Relaxed crystal structures

HfCoBe (Pnma), relaxed in r2SCAN:
{"group": "Pnma", "cell": {"a": 6.217, "b": 3.875, "c": 6.466}, "sites": [["Hf", "4c", 0.0115, 0.25, 0.1938], ["Co", "4c", 0.339, 0.25, 0.9392], ["Be", "4c", 0.1965, 0.25, 0.6012]]}

ZrCoBe (Cmcm), relaxed in r2SCAN:
{"group": "Cmcm", "cell": {"a": 3.735, "b": 8.9, "c": 4.883}, "sites": [["Zr", "4c", 0, 0.291, 0.25], ["Co", "4c", 0, 0.579, 0.25], ["Be", "4a", 0, 0, 0]]}

ZrCoBe (Pnma), relaxed in r2SCAN:
{"group": "Pnma", "cell": {"a": 6.397, "b": 4.001, "c": 6.32}, "sites": [["Zr", "4c", 0.0206, 0.25, 0.1917], ["Co", "4c", 0.3456, 0.25, 0.9372], ["Be", "4c", 0.1937, 0.25, 0.6057]]}

Co3Be2B (Cmmm), relaxed in r2SCAN:
{"group": "Cmmm", "cell": {"a": 3.586, "b": 10.691, "c": 2.524}, "sites": [["Co", "2a", 0, 0, 0], ["Co", "4i", 0, 0.3432, 0], ["Be", "4j", 0, 0.1735, 0.5], ["B", "2c", 0.5, 0, 0.5]]}

Co3Be2B (Cmcm), relaxed in r2SCAN:
{"group": "Cmcm", "cell": {"a": 2.628, "b": 28.388, "c": 2.741}, "sites": [["Co", "4c", 0, 0.0434, 0.25], ["Co", "4c", 0, 0.1358, 0.25], ["Co", "4c", 0, 0.2255, 0.25], ["Be", "4c", 0, 0.4055, 0.25], ["Be", "4c", 0, 0.3224, 0.25], ["B", "4c", 0, 0.4815, 0.25]]}

Tb3Co7Be2 (R-3m), relaxed in r2SCAN:
{"group": "R-3m", "cell": {"a": 4.926, "c": 23.988}, "sites": [["Tb", "3a", 0, 0, 0], ["Tb", "6c", 0, 0, 0.1398], ["Co", "3b", 0, 0, 0.5], ["Co", "18h", 0.1662, 0.8338, 0.4105], ["Be", "6c", 0, 0, 0.3319]]}

TmCo3Be2 (P6/mmm), relaxed in r2SCAN:
{"group": "P6/mmm", "cell": {"a": 4.819, "c": 3.647}, "sites": [["Tm", "1a", 0, 0, 0], ["Co", "3g", 0.5, 0, 0.5], ["Be", "2c", "1/3", "2/3", 0]]}
